Relaxed structures: I-42d CuAlTe2(001) on Fd-3m Si(100)

2 cells of CuAlTe2(001) on 5 of Si(100), with [110] along [01-3]; the film is strained by +0.9% and +0.9% in the plane and −1.1% along its normal. The learned potential PET-MAD placed the film on the substrate, for up to three pairs of terminations. DFT then relaxed up to 6 Å on each side of the interface, with the rest of the substrate held and the rest of the film rigid, and the same atoms of each slab alone.

The interface (14 Al, 14 Cu, 10 H, 85 Si and 28 Te atoms), relaxed in r2SCAN+rVV10:
151
Lattice="3.8403 7.6806 0 -7.6806 3.8403 0 0 0 60.48" pbc="T T F"
H -1.918 1.659 7.757
H -5.758 5.5 7.757
H -1.918 5.5 7.757
H 1.923 5.5 7.757
H -1.918 9.34 7.757
H -5.766 3.691 8.907
H -1.926 3.691 8.907
H -5.766 7.531 8.907
H -1.926 7.531 8.907
H 1.915 7.531 8.907
Si -1.92 2.223 9.131
Si -5.761 6.063 9.131
Si -1.92 6.063 9.131
Si 1.92 6.063 9.131
Si -1.92 9.904 9.131
Si -0.001 1.895 10.422
Si -3.842 5.736 10.422
Si -0.001 5.736 10.422
Si -3.842 9.576 10.422
Si -0.001 9.576 10.422
Si -3.84 3.818 11.779
Si 0 3.818 11.779
Si -3.84 7.658 11.779
Si 0 7.658 11.779
Si -3.84 11.498 11.779
Si -5.761 3.842 13.135
Si -1.921 3.842 13.135
Si 1.92 3.842 13.135
Si -1.921 7.683 13.135
Si 1.92 7.683 13.135
Si -1.92 1.92 14.489
Si -5.76 5.76 14.489
Si -1.92 5.76 14.489
Si 1.92 5.76 14.489
Si -1.92 9.601 14.489
Si -3.84 1.92 15.847
Si 0 1.92 15.847
Si -3.84 5.76 15.847
Si 0 5.76 15.847
Si -3.84 9.601 15.847
Si 0 0 17.205
Si -3.84 3.84 17.205
Si 0 3.84 17.205
Si -3.84 7.681 17.205
Si 0 7.681 17.205
Si -5.76 3.84 18.563
Si -1.92 3.84 18.563
Si 1.92 3.84 18.563
Si -1.92 7.681 18.563
Si 1.92 7.681 18.563
Si -1.92 1.92 19.92
Si -5.76 5.76 19.92
Si -1.92 5.76 19.92
Si 1.92 5.76 19.92
Si -1.92 9.601 19.92
Si -3.84 1.92 21.278
Si 0 1.92 21.278
Si -3.84 5.76 21.278
Si 0 5.76 21.278
Si -3.84 9.601 21.278
Si 0 0 22.636
Si -3.84 3.84 22.636
Si 0 3.84 22.636
Si -3.84 7.681 22.636
Si 0 7.681 22.636
Si -5.76 3.84 23.994
Si -1.92 3.84 23.994
Si 1.92 3.84 23.994
Si -1.92 7.681 23.994
Si 1.92 7.681 23.994
Si -1.92 1.92 25.351
Si -5.76 5.76 25.351
Si -1.92 5.76 25.351
Si 1.92 5.76 25.351
Si -1.92 9.601 25.351
Si 0.004 1.998 26.739
Si -3.856 5.695 26.68
Si 0.017 5.773 26.744
Si 0.014 9.498 26.723
Si -3.833 9.635 26.659
Si -3.853 7.677 27.912
Si -3.779 3.74 28.015
Si -7.655 3.879 28.009
Si 0.035 3.922 28.185
Si 0.039 7.622 28.209
Si -5.707 3.782 29.325
Si -2.053 7.563 29.359
Si -1.944 3.884 29.489
Si 2.07 7.636 29.514
Si -5.618 7.755 29.462
Si -5.128 5.711 30.518
Si -2.559 9.53 30.495
Si -1.722 1.945 30.753
Si -2.69 5.741 30.794
Si 2.743 5.805 30.905
Te 0.501 2.11 32.096
Cu -2.784 1.631 32.646
Te -1.368 8.941 32.621
Al -2.114 6.495 33.094
Cu 2.23 5.463 33.165
Al 3.502 7.683 33.541
Te -0.147 5.419 34.589
Te -4.129 7.432 34.661
Te -1.993 1.534 34.996
Te -5.831 3.496 34.971
Cu -3.194 9.282 36.249
Cu -1.158 3.685 36.265
Al -5.104 5.569 36.292
Al 0.619 7.316 36.304
Te 0.622 2.582 37.771
Te -3.128 4.521 37.768
Te 2.633 6.441 37.768
Te -1.299 8.343 37.771
Cu -0.293 0.671 39.248
Al -4.133 2.592 39.248
Al 1.627 4.512 39.248
Cu -2.213 6.431 39.248
Te -2.201 1.591 40.727
Te -6.059 3.602 40.731
Te -0.298 5.522 40.731
Te -4.121 7.352 40.727
Al -1.252 3.556 42.204
Cu -5.09 5.479 42.206
Cu 0.67 7.399 42.206
Al -3.172 9.317 42.204
Te 0.712 2.601 43.682
Te -3.219 4.502 43.684
Te 2.542 6.423 43.684
Te -1.208 8.361 43.682
Al -0.293 0.672 45.161
Cu -4.133 2.591 45.161
Cu 1.627 4.511 45.161
Al -2.213 6.432 45.161
Te -2.219 1.682 46.644
Te -6.041 3.512 46.641
Te -0.281 5.432 46.641
Te -4.139 7.442 46.644
Al -5.11 5.459 48.104
Al 0.651 7.379 48.104
Cu -1.237 3.559 48.159
Cu -3.157 9.319 48.159
Te 0.672 2.603 49.637
Te -3.113 4.645 49.597
Te 2.647 6.565 49.597
Te -1.248 8.363 49.637
Al -3.455 2.35 50.844
Al -5.375 8.111 50.844
Cu -1.073 1.096 50.93
Cu -2.993 6.856 50.93
Te -2.217 1.997 52.928
Te -4.137 7.758 52.928

The strained slab of I-42d CuAlTe2(001) alone (14 Al, 14 Cu and 28 Te atoms), relaxed in r2SCAN+rVV10:
56
Lattice="3.8403 7.6806 0 -7.6806 3.8403 0 0 0 35.84" pbc="T T F"
Te -1.194 7.678 7.073
Te -4.365 10.197 7.42
Cu 0.937 6.844 7.94
Al -1.609 6.793 9.292
Cu 2.275 5.216 9.42
Al 3.721 7.561 9.59
Te -1.887 1.544 10.52
Te -5.414 3.406 10.501
Te -3.819 7.372 10.615
Te 0.059 5.315 10.704
Cu -2.764 9.331 12.004
Cu -0.944 3.329 12.112
Al -4.743 5.367 12.096
Al 1.052 7.353 12.115
Te 0.997 2.513 13.572
Te -2.752 4.452 13.569
Te 3.008 6.372 13.569
Te -0.923 8.274 13.572
Cu 0.083 0.602 15.049
Al -3.758 2.523 15.048
Al 2.003 4.443 15.048
Cu -1.837 6.362 15.049
Te -1.825 1.522 16.528
Te -5.683 3.533 16.532
Te 0.077 5.453 16.532
Te -3.745 7.283 16.528
Al -0.876 3.487 18.005
Cu -4.715 5.41 18.006
Cu 1.046 7.33 18.006
Al -2.796 9.248 18.005
Te 1.088 2.532 19.482
Te -2.843 4.434 19.485
Te 2.917 6.354 19.485
Te -0.832 8.292 19.482
Al 0.082 0.603 20.962
Cu -3.758 2.522 20.962
Cu 2.003 4.442 20.962
Al -1.838 6.363 20.962
Te -1.843 1.613 22.445
Te -5.665 3.443 22.441
Te 0.095 5.363 22.441
Te -3.763 7.373 22.445
Al -4.734 5.39 23.904
Al 1.026 7.31 23.904
Cu -0.862 3.49 23.96
Cu -2.782 9.25 23.96
Te 1.047 2.534 25.437
Te -2.738 4.576 25.398
Te 3.023 6.496 25.398
Te -0.873 8.294 25.437
Al -3.079 2.281 26.645
Al -4.999 8.042 26.645
Cu -0.698 1.027 26.731
Cu -2.618 6.787 26.731
Te -1.842 1.928 28.729
Te -3.762 7.689 28.729
